Relaxed structures from a DFT study of a Ge dangling bond (backed by three Ge) near the interface of GeO2 on Ge(001)

They can include metastable forms and reference structures, such as a clean host or a free molecule. Learned potentials proposed many of the starting structures, and made any amorphous part.

A periodic cell (Ge124H5O63, charge -1), relaxed in r2SCAN:
192
Lattice="11.3532 0 0 0 11.3532 0 0.4811 -0.3806 28.5721" pbc="T T T"
O 5.035 4.801 0.122
O 5.769 0.606 0.57
O 3.159 2.833 0.848
O 8.59 8.224 0.806
H 11.157 5.433 1.03
Ge 4.022 9.336 1.099
Ge 2.118 7.544 1.244
Ge 7.198 1.381 1.321
Ge 9.771 9.474 1.324
Ge 2.017 1.618 1.499
Ge 4.273 4.042 1.534
Ge 10.199 4.365 1.548
Ge 7.436 7.15 1.706
Ge 0.228 8.398 2.633
Ge 2.928 5.682 2.713
Ge 3.143 11.128 2.696
Ge 8.602 11.198 2.652
Ge 0.203 2.752 2.765
Ge 5.689 8.463 2.792
Ge 5.907 2.798 2.85
Ge 8.749 5.611 3.032
Ge 10.073 1.278 4.088
Ge 1.543 9.901 4.125
Ge 4.481 1.264 4.173
Ge 1.572 4.223 4.187
Ge 4.41 6.956 4.222
Ge 7.189 9.859 4.169
Ge 7.267 4.181 4.32
Ge 10.233 7.068 4.261
Ge 3.029 2.748 5.537
Ge 8.711 2.7 5.605
Ge 2.967 8.437 5.557
Ge 8.688 8.473 5.567
Ge 0.116 11.258 5.577
Ge 0.213 5.6 5.68
Ge 5.804 5.575 5.682
Ge 5.866 11.268 5.659
Ge 1.57 1.344 6.957
Ge 10.111 4.153 7.026
Ge 7.27 7.039 6.997
Ge 4.404 9.832 7.007
Ge 10.075 9.861 7.046
Ge 7.29 1.32 7.064
Ge 4.404 4.129 7.062
Ge 1.62 7.024 7.067
Ge 2.979 -0.082 8.386
Ge 0.186 2.742 8.435
Ge 8.67 5.595 8.401
Ge 0.154 8.424 8.445
Ge 5.842 8.429 8.435
Ge 8.682 -0.089 8.498
Ge 5.851 2.729 8.459
Ge 3.015 5.582 8.482
Ge 4.394 1.31 9.84
Ge 7.268 4.19 9.836
Ge 1.595 9.847 9.831
Ge 10.132 1.333 9.882
Ge 1.581 4.153 9.889
Ge 4.453 7.003 9.883
Ge 10.076 6.991 9.854
Ge 7.239 9.841 9.893
Ge 8.706 2.801 11.245
Ge 0.201 -0.115 11.274
Ge 5.772 -0.105 11.281
Ge 3.018 2.728 11.299
Ge 5.853 5.562 11.293
Ge 11.493 5.577 11.278
Ge 8.664 8.403 11.294
Ge 3.021 8.45 11.263
Ge 7.202 1.405 12.569
Ge 1.586 7.02 12.637
Ge 1.628 1.267 12.719
Ge 4.424 4.163 12.732
Ge 10.104 4.171 12.744
Ge 7.238 6.981 12.726
Ge 10.131 9.82 12.678
Ge 4.383 9.845 12.774
Ge 8.625 -0.026 13.881
Ge 5.852 2.732 14.142
Ge 11.568 2.693 14.084
Ge 2.964 5.611 14.082
Ge 5.783 8.377 14.148
Ge 11.581 8.395 14.129
Ge 8.68 5.612 14.162
Ge 2.991 -0.108 14.278
Ge 7.319 9.868 15.311
Ge 10.062 1.25 15.37
Ge 1.628 4.125 15.492
Ge 7.261 4.174 15.567
Ge 4.271 7.025 15.617
Ge 10.181 6.97 15.57
Ge 4.525 1.273 15.652
Ge 1.555 9.783 15.733
Ge 9.166 8.952 16.577
Ge 10.886 10.774 16.732
Ge 8.945 2.884 16.782
Ge 6.028 -0.223 16.898
Ge 3.337 3.041 16.917
Ge 11.355 5.267 16.894
Ge 5.637 5.463 16.882
O 10.109 4.085 17.324
Ge 2.949 8.4 17.284
O 4.488 4.262 17.534
H 6.911 0.619 17.816
H 0.588 5.633 18.238
O 6.386 6.443 18.173
O 8.399 8.838 18.189
O 8.458 2.153 18.331
O 10.789 0.169 18.358
O 2.526 2.463 18.386
Ge 4.705 9.722 18.383
O 2.1 7.434 18.591
O 3.954 11.083 19.242
O 10.679 7.503 19.333
O 6.734 3.901 19.555
O 5.513 8.748 19.642
Ge 6.357 7.22 19.745
Ge 9.196 8.401 19.678
O 1.104 9.749 19.672
Ge 8.24 3.015 19.826
Ge 0.959 8.01 19.804
Ge 11.071 10.798 19.915
Ge 2.605 2.952 20.06
O 9.625 4.005 20.177
O 3.84 4.161 20.298
O 1.114 3.752 20.449
O 7.96 7.458 20.454
O 9.716 9.847 20.529
Ge 5.503 4.406 20.715
Ge 3.968 0.219 20.906
O 5.63 6.135 20.925
O 11.499 0.733 20.973
O 2.859 1.552 21.067
O 8.034 1.909 21.162
O 5.596 0.704 21.32
Ge 10.956 3.897 21.303
O 1.24 7.609 21.481
O 3.5 10.209 21.878
Ge 6.565 1.912 22.118
O 10.89 5.444 22.058
O 5.882 3.528 22.182
O 10.687 2.754 22.587
O 5.688 8.413 22.592
Ge 11.238 1.101 22.663
Ge 0.423 6.737 22.78
Ge 4.412 9.491 23.179
O 10.05 0.001 23.251
O 3.398 2.84 23.626
O 10.444 7.565 23.608
O 1.293 0.984 23.692
O 7.705 6.431 23.706
O 6.962 1.527 23.753
Ge 6.116 7.183 23.796
O 1.713 6.24 23.853
H 3.924 3.541 24.029
O 4.675 6.144 23.961
O 3.215 8.62 24.104
O 5.008 10.837 24.123
Ge 2.092 2.242 24.615
Ge 9.24 6.731 24.611
Ge 3.179 6.928 24.553
O 7.909 10.35 24.588
Ge 6.544 0.09 24.654
Ge 9.502 -0.281 24.898
O 0.969 3.548 24.875
O 10.041 5.242 25.071
O 6.03 8.237 25.204
O 10.446 9.775 25.556
H 9.464 0.97 25.75
Ge 11.223 4.316 25.983
O 8.737 7.624 26.041
O 2.778 1.551 26.063
O 6.418 0.648 26.302
O 3.075 6.673 26.272
O 1.651 10.25 26.44
Ge 7.096 8.003 26.561
O 10.365 3.011 26.789
O 0.475 7.739 26.84
Ge 11.514 9.448 26.876
Ge 2.644 0.157 27.099
O 0.83 5.119 27.206
O 6.397 6.596 27.305
Ge 1.728 6.636 27.442
O 4.189 10.729 27.381
O 6.947 9.458 27.518
Ge 5.923 10.906 27.571
O 8.147 4.388 27.678
Ge 9.367 3.239 28.232
O 10.803 9.907 28.41
O 8.599 1.671 28.527
Ge 6.961 5.419 28.487
O 1.812 0.617 28.56

A periodic cell (Ge124H5O63, charge +1), relaxed in r2SCAN:
192
Lattice="11.3532 0 0 0 11.3532 0 0.4811 -0.3806 28.5721" pbc="T T T"
O 5.019 4.759 0.016
O 1.311 0.839 0.076
O 5.867 0.442 0.66
O 3.108 2.844 0.782
O 8.589 8.212 0.754
H 11.071 5.523 0.968
Ge 1.959 7.536 1.119
Ge 7.218 1.41 1.332
Ge 3.686 9.497 1.33
Ge 9.708 9.513 1.264
Ge 4.235 4.065 1.442
Ge 1.904 1.733 1.49
Ge 10.119 4.451 1.498
Ge 7.39 7.15 1.578
Ge 2.929 5.759 2.623
Ge 0.17 8.475 2.59
Ge 5.706 8.559 2.634
Ge 8.632 11.266 2.643
Ge 0.127 2.877 2.739
Ge 2.975 -0.009 2.828
Ge 5.872 2.852 2.795
Ge 8.676 5.674 3.001
Ge 10.069 1.355 4.081
Ge 1.548 4.321 4.13
Ge 4.364 7.088 4.123
Ge 7.166 9.948 4.107
Ge 4.497 1.361 4.197
Ge 10.19 7.118 4.213
Ge 1.467 9.923 4.157
Ge 7.218 4.234 4.284
Ge 3 2.842 5.51
Ge 8.652 8.532 5.522
Ge 5.855 -0.037 5.647
Ge 11.443 -0.011 5.589
Ge 8.676 2.765 5.582
Ge 0.18 5.665 5.644
Ge 5.78 5.688 5.611
Ge 2.939 8.496 5.554
Ge 1.564 1.42 6.947
Ge 7.274 1.381 7.05
Ge 4.379 4.234 7.015
Ge 10.088 4.21 7
Ge 1.584 7.075 7.049
Ge 7.253 7.103 6.97
Ge 4.386 9.89 6.996
Ge 10.032 9.924 7.021
Ge 2.969 -0.015 8.375
Ge 0.163 2.802 8.42
Ge 5.825 2.811 8.419
Ge 8.651 5.651 8.38
Ge 5.826 8.483 8.421
Ge 11.475 8.486 8.421
Ge 8.659 -0.031 8.49
Ge 2.985 5.643 8.469
Ge 4.383 1.381 9.822
Ge 7.251 4.243 9.82
Ge 10.057 7.046 9.839
Ge 1.575 9.905 9.809
Ge 10.117 1.385 9.871
Ge 1.561 4.205 9.879
Ge 4.438 7.053 9.868
Ge 7.222 9.89 9.886
Ge 8.69 2.85 11.232
Ge 3.002 8.499 11.243
Ge 11.538 -0.066 11.264
Ge 5.761 -0.045 11.264
Ge 3 2.78 11.292
Ge 5.834 5.607 11.284
Ge 11.475 5.628 11.269
Ge 8.647 8.45 11.29
Ge 7.199 1.446 12.566
Ge 1.579 7.06 12.63
Ge 1.613 1.311 12.711
Ge 4.412 4.203 12.732
Ge 10.089 4.214 12.738
Ge 7.227 7.017 12.721
Ge 10.123 9.863 12.673
Ge 4.372 9.892 12.755
Ge 8.624 0.017 13.884
Ge 11.553 2.731 14.082
Ge 5.846 2.765 14.138
Ge 2.952 5.647 14.087
Ge 5.773 8.417 14.137
Ge 11.573 8.432 14.123
Ge 8.665 5.643 14.167
Ge 2.977 -0.069 14.266
Ge 7.32 9.9 15.303
Ge 10.056 1.288 15.387
Ge 1.615 4.152 15.499
Ge 4.521 1.295 15.642
Ge 7.253 4.194 15.579
Ge 10.176 7.001 15.567
Ge 4.271 7.06 15.617
Ge 1.549 9.82 15.727
Ge 9.164 8.981 16.58
Ge 10.886 10.806 16.747
Ge 8.932 2.902 16.821
Ge 6.026 -0.203 16.892
Ge 3.336 3.057 16.914
Ge 11.336 5.29 16.905
Ge 5.629 5.485 16.889
O 10.075 4.129 17.347
Ge 2.95 8.438 17.277
O 4.474 4.286 17.531
H 6.903 0.652 17.803
H 0.578 5.659 18.243
O 6.399 6.403 18.206
O 8.401 8.845 18.19
O 10.82 0.182 18.383
O 8.47 2.129 18.36
O 2.561 2.443 18.387
Ge 4.726 9.723 18.389
O 2.094 7.459 18.565
O 4.016 -0.247 19.246
O 10.688 7.518 19.347
O 6.777 3.852 19.621
O 5.498 8.714 19.646
Ge 9.198 8.407 19.68
O 1.119 9.757 19.724
Ge 6.363 7.196 19.769
Ge 0.973 8.016 19.803
Ge 8.267 2.944 19.887
Ge 11.076 10.797 19.938
Ge 2.647 2.927 20.06
O 9.687 3.886 20.221
O 3.891 4.117 20.332
O 1.172 3.754 20.449
O 7.968 7.461 20.461
O 9.713 9.853 20.538
Ge 5.547 4.365 20.771
Ge 3.997 0.207 20.919
O 11.472 0.722 21.028
O 5.68 6.096 20.971
O 2.871 1.527 21.085
O 8.056 1.877 21.259
Ge 11.028 3.848 21.327
O 5.614 0.669 21.394
O 1.296 7.568 21.466
O 3.532 10.154 21.838
O 10.909 5.416 22.042
Ge 6.576 1.873 22.205
O 5.888 3.489 22.257
O 5.751 8.332 22.546
Ge 11.25 1.065 22.724
O 10.899 2.772 22.695
Ge 0.493 6.676 22.75
Ge 4.457 9.405 23.103
O 9.923 0.121 23.306
O 10.549 7.499 23.646
O 7.792 6.348 23.732
O 1.254 0.757 23.801
O 3.587 2.402 23.844
O 1.789 6.121 23.805
Ge 6.202 7.12 23.76
O 6.952 1.454 23.853
O 4.763 6.085 23.986
O 3.259 8.538 24.037
H 3.918 3.279 24.07
O 5.038 10.714 24.1
Ge 3.239 6.854 24.493
Ge 9.352 6.623 24.61
Ge 6.516 0.002 24.714
Ge 2.193 1.888 24.751
O 7.947 10.347 24.841
Ge 9.546 -0.244 24.977
O 1.212 3.298 25.083
O 10.192 5.134 25.059
O 6.15 8.233 25.137
O 10.697 9.872 25.435
H 9.549 0.944 25.912
Ge 11.346 4.17 25.977
O 8.85 7.573 26.025
O 2.899 0.993 26.111
O 3.068 6.692 26.231
O 6.122 0.466 26.375
Ge 7.186 7.92 26.49
O 10.415 2.928 26.804
O 11.634 7.545 26.803
O 1.825 9.713 26.837
Ge 11.466 9.279 26.854
O 6.416 6.498 27.136
O 0.937 5.003 27.206
Ge 2.684 -0.223 27.32
Ge 1.685 6.596 27.321
O 8.15 4.35 27.581
O 6.957 9.252 27.62
Ge 5.994 10.713 27.69
O 4.233 10.319 27.977
Ge 9.357 3.22 28.184
O 10.658 9.867 28.29
Ge 6.945 5.37 28.363
O 8.553 1.669 28.486

A periodic cell (Ge124H5O63, net moment 1 μB), relaxed in r2SCAN:
192
Lattice="11.3532 0 0 0 11.3532 0 0.4811 -0.3806 28.5721" pbc="T T T"
O 5.027 4.789 0.091
O 5.796 0.549 0.603
O 3.149 2.83 0.822
O 8.585 8.226 0.782
H 11.138 5.45 1.012
Ge 2.046 7.491 1.221
Ge 7.208 1.381 1.319
Ge 9.752 9.488 1.299
Ge 3.889 9.302 1.364
Ge 1.968 1.656 1.469
Ge 4.271 4.034 1.504
Ge 10.179 4.379 1.529
Ge 7.441 7.127 1.649
Ge 0.205 8.422 2.625
Ge 8.615 11.216 2.648
Ge 2.941 5.678 2.7
Ge 3.067 11.213 2.747
Ge 0.181 2.78 2.757
Ge 5.908 2.807 2.832
Ge 5.738 8.436 2.796
Ge 8.737 5.618 3.02
Ge 10.074 1.294 4.088
Ge 1.517 9.896 4.146
Ge 4.494 1.292 4.182
Ge 1.561 4.24 4.175
Ge 4.39 6.97 4.221
Ge 10.222 7.074 4.248
Ge 7.195 9.891 4.163
Ge 7.256 4.192 4.311
Ge 3.022 2.769 5.534
Ge 0.109 -0.072 5.588
Ge 8.705 2.715 5.6
Ge 2.96 8.449 5.569
Ge 8.683 8.484 5.56
Ge 5.861 -0.075 5.662
Ge 0.204 5.613 5.673
Ge 5.805 5.593 5.677
Ge 1.571 1.362 6.96
Ge 10.106 4.165 7.022
Ge 7.27 7.053 6.997
Ge 4.401 9.844 7.012
Ge 10.066 9.873 7.045
Ge 7.289 1.334 7.062
Ge 4.399 4.149 7.056
Ge 1.609 7.031 7.068
Ge 2.979 -0.065 8.39
Ge 0.181 2.757 8.435
Ge 8.668 5.607 8.401
Ge 0.146 8.437 8.444
Ge 5.841 8.441 8.437
Ge 8.678 -0.076 8.498
Ge 5.847 2.746 8.454
Ge 3.009 5.594 8.483
Ge 4.393 1.327 9.841
Ge 7.266 4.202 9.836
Ge 1.591 9.861 9.829
Ge 10.129 1.345 9.882
Ge 1.577 4.164 9.891
Ge 4.451 7.013 9.882
Ge 10.072 7.003 9.855
Ge 7.237 9.853 9.895
Ge 8.703 2.813 11.244
Ge 0.199 -0.103 11.275
Ge 5.772 -0.09 11.28
Ge 3.015 2.741 11.302
Ge 5.85 5.573 11.294
Ge 11.49 5.589 11.279
Ge 8.661 8.415 11.297
Ge 3.018 8.462 11.259
Ge 7.202 1.417 12.572
Ge 1.586 7.031 12.637
Ge 1.625 1.278 12.72
Ge 4.423 4.174 12.737
Ge 10.101 4.182 12.745
Ge 7.236 6.991 12.728
Ge 10.13 9.832 12.68
Ge 4.381 9.858 12.771
Ge 8.627 -0.014 13.883
Ge 5.852 2.742 14.146
Ge 11.565 2.704 14.086
Ge 2.963 5.622 14.085
Ge 5.781 8.388 14.148
Ge 11.582 8.406 14.128
Ge 8.677 5.621 14.166
Ge 2.99 -0.096 14.278
Ge 7.32 9.878 15.309
Ge 10.061 1.263 15.376
Ge 1.627 4.134 15.494
Ge 7.26 4.183 15.573
Ge 4.271 7.037 15.622
Ge 10.181 6.98 15.569
Ge 4.524 1.281 15.655
Ge 1.554 9.794 15.733
Ge 9.166 8.96 16.578
Ge 10.886 10.783 16.734
Ge 8.945 2.892 16.795
Ge 6.032 -0.214 16.898
Ge 3.336 3.05 16.919
Ge 11.353 5.277 16.898
Ge 5.636 5.472 16.887
O 10.104 4.1 17.331
Ge 2.95 8.416 17.287
O 4.485 4.272 17.535
H 6.914 0.632 17.813
H 0.59 5.647 18.239
O 6.389 6.437 18.185
O 8.4 8.84 18.187
O 8.461 2.154 18.341
O 10.796 0.175 18.36
O 2.525 2.472 18.387
Ge 4.713 9.729 18.387
O 2.098 7.452 18.591
O 3.973 -0.255 19.239
O 10.683 7.515 19.34
O 6.738 3.891 19.573
O 5.508 8.745 19.646
Ge 9.195 8.407 19.679
O 1.106 9.762 19.696
Ge 8.243 3.006 19.843
Ge 6.358 7.219 19.754
Ge 0.962 8.023 19.81
Ge 11.066 10.806 19.919
Ge 2.608 2.956 20.062
O 9.634 3.989 20.19
O 3.849 4.155 20.313
O 1.124 3.767 20.456
O 7.961 7.465 20.458
O 9.71 9.856 20.529
Ge 5.51 4.402 20.733
Ge 3.97 0.227 20.905
O 5.642 6.131 20.942
O 11.471 0.748 20.981
O 2.846 1.547 21.063
O 8.039 1.908 21.187
O 5.593 0.704 21.345
Ge 10.967 3.897 21.311
O 1.252 7.606 21.484
O 3.505 10.207 21.865
Ge 6.566 1.91 22.14
O 10.885 5.447 22.064
O 5.883 3.527 22.206
O 10.731 2.774 22.621
O 5.702 8.403 22.58
Ge 11.218 1.102 22.673
Ge 0.433 6.733 22.777
Ge 4.419 9.48 23.156
O 9.988 0.041 23.253
O 3.431 2.724 23.645
O 10.463 7.56 23.626
O 1.255 0.924 23.724
O 7.722 6.418 23.722
O 6.96 1.51 23.777
Ge 6.132 7.176 23.784
O 1.717 6.223 23.858
H 3.939 3.449 24.028
O 4.69 6.138 23.967
O 3.218 8.608 24.076
O 5.004 10.807 24.134
Ge 3.189 6.922 24.531
Ge 2.115 2.15 24.633
Ge 9.262 6.717 24.619
Ge 6.531 0.073 24.667
O 7.909 10.344 24.667
Ge 9.505 -0.269 24.912
O 1.046 3.498 24.929
O 10.08 5.234 25.089
O 6.046 8.243 25.186
O 10.513 9.801 25.509
H 9.482 0.963 25.791
O 2.828 1.401 26.047
Ge 11.261 4.286 25.979
O 8.754 7.627 26.046
O 6.346 0.618 26.321
O 3.071 6.712 26.264
Ge 7.1 7.986 26.543
O 1.721 10.088 26.537
O 10.388 2.992 26.79
O 11.749 7.688 26.876
Ge 11.499 9.411 26.87
Ge 2.661 0.061 27.139
O 0.871 5.087 27.211
O 6.391 6.561 27.248
Ge 1.715 6.632 27.401
O 8.146 4.367 27.645
O 6.884 9.384 27.578
O 4.186 10.638 27.578
Ge 5.928 10.871 27.6
Ge 9.366 3.227 28.211
Ge 6.954 5.399 28.435
O 10.758 9.914 28.377
O 8.589 1.663 28.51
O 1.783 0.6 28.551

A periodic cell (Ge124H5O63, charge +1), relaxed in HSE06:
192
Lattice="11.3532 0 0 0 11.3532 0 0.4811 -0.3806 28.5721" pbc="T T T"
O 1.323 0.868 0.067
O 5.001 4.798 0.057
O 5.877 0.429 0.656
O 3.101 2.859 0.814
O 8.581 8.233 0.787
H 11.089 5.521 0.984
Ge 1.952 7.51 1.141
Ge 7.21 1.393 1.344
Ge 9.713 9.518 1.288
Ge 3.68 9.463 1.404
Ge 1.896 1.739 1.49
Ge 4.231 4.069 1.465
Ge 10.124 4.454 1.508
Ge 7.394 7.151 1.587
Ge 0.169 8.468 2.607
Ge 0.122 2.872 2.749
Ge 2.926 5.75 2.652
Ge 5.71 8.543 2.665
Ge 8.629 11.264 2.662
Ge 2.965 0.001 2.839
Ge 5.87 2.845 2.801
Ge 8.678 5.673 3.009
Ge 10.066 1.351 4.091
Ge 1.54 4.313 4.144
Ge 4.358 7.08 4.148
Ge 7.164 9.945 4.124
Ge 4.494 1.361 4.207
Ge 10.189 7.114 4.227
Ge 1.466 9.917 4.167
Ge 7.217 4.229 4.288
Ge 2.996 2.839 5.519
Ge 8.651 8.529 5.53
Ge 11.441 -0.014 5.596
Ge 8.675 2.762 5.588
Ge 5.78 5.679 5.62
Ge 2.936 8.495 5.567
Ge 5.85 -0.039 5.657
Ge 0.176 5.66 5.656
Ge 1.562 1.416 6.951
Ge 4.377 4.229 7.022
Ge 10.084 4.207 7.007
Ge 7.252 7.099 6.974
Ge 4.384 9.888 7.004
Ge 10.031 9.92 7.027
Ge 7.272 1.379 7.054
Ge 1.581 7.072 7.056
Ge 2.965 -0.017 8.38
Ge 0.16 2.798 8.422
Ge 5.823 2.807 8.422
Ge 8.648 5.649 8.384
Ge 5.825 8.48 8.422
Ge 11.472 8.482 8.425
Ge 8.657 -0.034 8.493
Ge 2.983 5.639 8.472
Ge 4.381 1.378 9.823
Ge 7.248 4.241 9.819
Ge 10.054 7.043 9.842
Ge 1.572 9.902 9.809
Ge 10.115 1.382 9.871
Ge 1.56 4.2 9.879
Ge 4.437 7.051 9.866
Ge 7.22 9.887 9.885
Ge 8.688 2.849 11.227
Ge 3.002 8.497 11.238
Ge 11.536 -0.069 11.261
Ge 5.759 -0.05 11.261
Ge 2.998 2.777 11.291
Ge 5.831 5.605 11.28
Ge 11.474 5.625 11.265
Ge 8.646 8.449 11.289
Ge 7.197 1.444 12.557
Ge 1.58 7.058 12.621
Ge 1.611 1.306 12.706
Ge 4.41 4.202 12.728
Ge 10.088 4.211 12.731
Ge 7.223 7.016 12.714
Ge 4.369 9.89 12.75
Ge 10.122 9.862 12.672
Ge 8.622 0.018 13.878
Ge 11.552 2.729 14.073
Ge 5.843 2.76 14.125
Ge 2.95 5.647 14.08
Ge 5.77 8.415 14.128
Ge 11.576 8.431 14.11
Ge 8.661 5.641 14.153
Ge 2.975 -0.074 14.257
Ge 7.315 9.901 15.292
Ge 10.053 1.293 15.379
Ge 1.612 4.15 15.488
Ge 10.176 7 15.542
Ge 4.516 1.293 15.628
Ge 7.25 4.19 15.56
Ge 4.27 7.062 15.607
Ge 1.547 9.816 15.715
Ge 9.169 8.982 16.553
Ge 10.886 10.807 16.729
Ge 8.927 2.909 16.811
Ge 6.02 -0.201 16.882
Ge 3.332 3.054 16.898
Ge 11.329 5.293 16.884
Ge 5.628 5.479 16.867
O 10.061 4.144 17.315
Ge 2.948 8.436 17.266
O 4.476 4.278 17.491
H 6.902 0.657 17.788
H 0.578 5.67 18.216
O 6.402 6.385 18.183
O 8.423 8.827 18.162
O 8.461 2.144 18.346
O 10.834 0.159 18.371
O 2.572 2.444 18.374
Ge 4.723 9.723 18.378
O 2.09 7.458 18.544
O 10.691 7.507 19.337
O 4.033 11.092 19.258
O 6.795 3.864 19.628
O 5.509 8.696 19.598
Ge 6.368 7.184 19.736
Ge 9.202 8.395 19.655
O 1.113 9.733 19.71
Ge 0.973 7.999 19.787
Ge 8.274 2.948 19.876
Ge 11.084 10.78 19.924
Ge 2.659 2.921 20.044
O 9.703 3.867 20.213
O 3.911 4.097 20.304
O 1.183 3.735 20.44
O 7.969 7.454 20.424
O 9.716 9.839 20.503
Ge 5.553 4.368 20.759
Ge 4.013 0.206 20.921
O 5.674 6.097 20.934
O 11.499 0.677 21.029
O 2.894 1.528 21.066
O 8.052 1.884 21.243
Ge 11.042 3.834 21.313
O 5.617 0.685 21.402
O 1.277 7.551 21.448
O 3.558 10.166 21.854
O 10.936 5.387 22.051
Ge 6.585 1.886 22.199
O 5.899 3.497 22.239
O 5.743 8.325 22.556
Ge 11.274 1.047 22.712
O 10.902 2.743 22.66
Ge 0.489 6.671 22.742
Ge 4.472 9.412 23.118
O 9.965 0.096 23.31
O 10.536 7.472 23.635
O 7.781 6.344 23.731
O 1.278 0.781 23.79
O 6.949 1.474 23.847
O 1.792 6.152 23.798
Ge 6.195 7.115 23.761
O 3.562 2.469 23.853
O 4.755 6.093 23.996
H 3.931 3.309 24.136
O 3.281 8.546 24.053
O 5.071 10.712 24.106
Ge 3.237 6.866 24.498
Ge 9.336 6.616 24.604
Ge 6.528 0.031 24.72
Ge 2.188 1.915 24.755
O 7.955 10.382 24.84
Ge 9.562 -0.241 24.974
O 1.17 3.289 25.097
O 10.175 5.141 25.081
O 6.154 8.221 25.132
O 10.673 9.865 25.48
H 9.581 0.965 25.886
Ge 11.324 4.174 25.991
O 8.829 7.561 26.013
O 2.891 1.03 26.114
O 3.049 6.696 26.23
O 6.136 0.478 26.379
Ge 7.178 7.921 26.488
O 10.395 2.945 26.825
O 1.82 9.764 26.823
O 11.652 7.574 26.861
Ge 11.48 9.303 26.884
O 6.421 6.506 27.15
O 0.921 5.016 27.204
Ge 2.697 -0.192 27.315
Ge 1.685 6.594 27.331
O 8.122 4.329 27.627
O 6.927 9.258 27.598
Ge 5.978 10.723 27.685
O 4.226 10.356 27.962
Ge 9.346 3.217 28.207
O 10.691 9.874 28.332
Ge 6.934 5.379 28.376
O 8.57 1.667 28.53
